Relaxed crystal structures

Na3W2N5 (I41), relaxed in r2SCAN:
{"group": "I4_1", "cell": {"a": 12.069, "c": 8.627}, "sites": [["Na", "4a", 0, 0, 0], ["Na", "4a", 0, 0, 0.4068], ["Na", "8b", 0.07, 0.6972, 0.9929], ["Na", "8b", 0.1082, 0.2277, 0.246], ["W", "8b", 0.0884, 0.1895, 0.6737], ["W", "8b", 0.0979, 0.7158, 0.4567], ["N", "8b", 0.0248, 0.3618, 0.444], ["N", "8b", 0.0679, 0.8202, 0.6155], ["N", "8b", 0.0948, 0.3881, 0.0734], ["N", "8b", 0.1171, 0.7826, 0.2576], ["N", "8b", 0.1396, 0.3274, 0.7523]]}

Li3W2N5 (I41), relaxed in r2SCAN:
{"group": "I4_1", "cell": {"a": 11.429, "c": 8.293}, "sites": [["Li", "4a", 0, 0, 0], ["Li", "4a", 0, 0, 0.3508], ["Li", "8b", 0.0683, 0.6616, 0.0124], ["Li", "8b", 0.0913, 0.2508, 0.2329], ["W", "8b", 0.0795, 0.1878, 0.6731], ["W", "8b", 0.1008, 0.7112, 0.4352], ["N", "8b", 0.0307, 0.3684, 0.434], ["N", "8b", 0.0847, 0.8192, 0.6074], ["N", "8b", 0.0881, 0.3991, 0.0822], ["N", "8b", 0.1015, 0.7759, 0.2222], ["N", "8b", 0.1328, 0.3337, 0.7473]]}

Cs3W2N5 (I41), relaxed in r2SCAN:
{"group": "I4_1", "cell": {"a": 13.681, "c": 9.934}, "sites": [["Cs", "4a", 0, 0, 0], ["Cs", "4a", 0, 0, 0.4822], ["Cs", "8b", 0.0751, 0.2004, 0.7678], ["Cs", "8b", 0.0867, 0.7388, 0.4547], ["W", "8b", 0.1035, 0.7205, 0.0552], ["W", "8b", 0.1228, 0.1949, 0.1985], ["N", "8b", 0.0153, 0.7963, 0.1623], ["N", "8b", 0.041, 0.6264, 0.9712], ["N", "8b", 0.0931, 0.3588, 0.5528], ["N", "8b", 0.1645, 0.8046, 0.9274], ["N", "8b", 0.1712, 0.3086, 0.2852]]}

K3W2N5 (I41), relaxed in r2SCAN:
{"group": "I4_1", "cell": {"a": 12.86, "c": 9.458}, "sites": [["K", "4a", 0, 0, 0], ["K", "4a", 0, 0, 0.4561], ["K", "8b", 0.0805, 0.7278, 0.9447], ["K", "8b", 0.0982, 0.219, 0.2734], ["W", "8b", 0.0945, 0.7225, 0.5266], ["W", "8b", 0.111, 0.1842, 0.699], ["N", "8b", 0.0054, 0.3611, 0.4708], ["N", "8b", 0.037, 0.8175, 0.6613], ["N", "8b", 0.0834, 0.3634, 0.0683], ["N", "8b", 0.1441, 0.7996, 0.3691], ["N", "8b", 0.1539, 0.3111, 0.7831]]}
